Relaxed structures: In0.5625Ga0.4375As/In0.4375Al0.375Ga0.1875As on InP(001)

Each layer is strained to the substrate's lattice, and an alloy is one quasirandom cell.

A superlattice of the two layers (Al11As48Ga15In22), relaxed in r2SCAN:
96
Lattice="8.3226 0 0 0 8.3226 0 0 0 35.1082" pbc="T T T"
In 8.291 4.191 0.702
Ga 4.204 4.198 0.751
In 4.198 8.295 0.769
In 8.282 8.286 0.761
As 2.167 4.24 2.141
As 6.166 4.18 2.255
As 2.077 8.235 2.3
As 6.242 8.32 2.414
In 2.093 2.132 3.709
Ga 6.229 2.142 3.699
Ga 2.095 6.181 3.654
Ga 6.23 6.194 3.701
As 0.007 6.14 5.04
As 4.155 6.151 5.06
As 4.272 2.178 5.177
As 8.213 2.185 5.156
Ga 4.194 4.203 6.57
Ga 8.289 4.202 6.565
In 4.195 8.288 6.588
In 8.283 8.287 6.589
As 2.081 4.169 7.89
As 6.241 4.269 8.004
As 2.088 0.011 8.102
As 6.228 8.221 8.215
In 6.227 2.144 9.588
In 2.103 2.156 9.582
In 2.1 6.185 9.576
Ga 6.23 6.183 9.575
As 8.218 6.211 11.009
As 0.007 2.097 11.13
As 4.273 6.132 11.084
As 4.163 2.197 11.207
Ga 4.205 4.205 12.627
In 4.198 8.288 12.614
In 8.281 8.276 12.624
In 8.29 4.195 12.664
As 2.198 4.277 14.06
As 6.131 4.161 14.173
As 2.082 8.203 14.152
As 6.234 0.008 14.264
In 2.118 2.106 15.548
Ga 6.197 2.112 15.601
Ga 2.125 6.209 15.582
Ga 6.204 6.218 15.568
As 8.309 6.132 16.893
As 8.234 2.184 16.986
As 4.183 6.241 17.016
As 4.242 2.074 17.108
Al 4.196 4.183 18.413
Al 8.282 4.186 18.4
Al 4.198 8.293 18.429
In 8.279 8.291 18.409
As 2.078 4.238 19.705
As 6.239 4.167 19.838
As 2.181 8.238 19.821
As 6.13 8.321 19.954
Ga 2.115 6.203 21.202
Al 6.214 6.211 21.248
In 2.111 2.113 21.267
Al 6.207 2.115 21.281
As 0.012 6.235 22.524
As 4.156 6.129 22.637
As 8.224 2.076 22.683
As 4.256 2.185 22.797
Al 4.168 4.216 24.192
In 8.31 4.215 24.191
In 4.17 8.262 24.192
In 8.312 8.257 24.191
As 2.185 4.256 25.654
As 6.131 4.272 25.67
As 2.08 8.225 25.769
As 6.241 8.217 25.786
In 2.113 2.114 27.188
In 6.204 2.117 27.19
Ga 2.113 6.205 27.179
Ga 6.209 6.207 27.182
As 8.311 6.129 28.518
As 4.174 6.234 28.624
As 0 2.185 28.716
As 4.155 2.078 28.824
Al 4.175 4.207 30.078
Al 8.305 4.213 30.074
Al 4.176 8.269 30.078
In 8.3 8.263 30.08
As 2.081 4.278 31.404
As 6.238 4.181 31.48
As 2.19 8.21 31.507
As 6.122 8.313 31.586
In 2.119 2.113 32.909
Al 6.205 2.114 32.907
Ga 2.123 6.211 32.93
Al 6.215 6.218 32.903
As 8.313 6.255 34.209
As 8.221 2.063 34.302
As 4.19 6.145 34.339
As 4.265 2.186 34.433
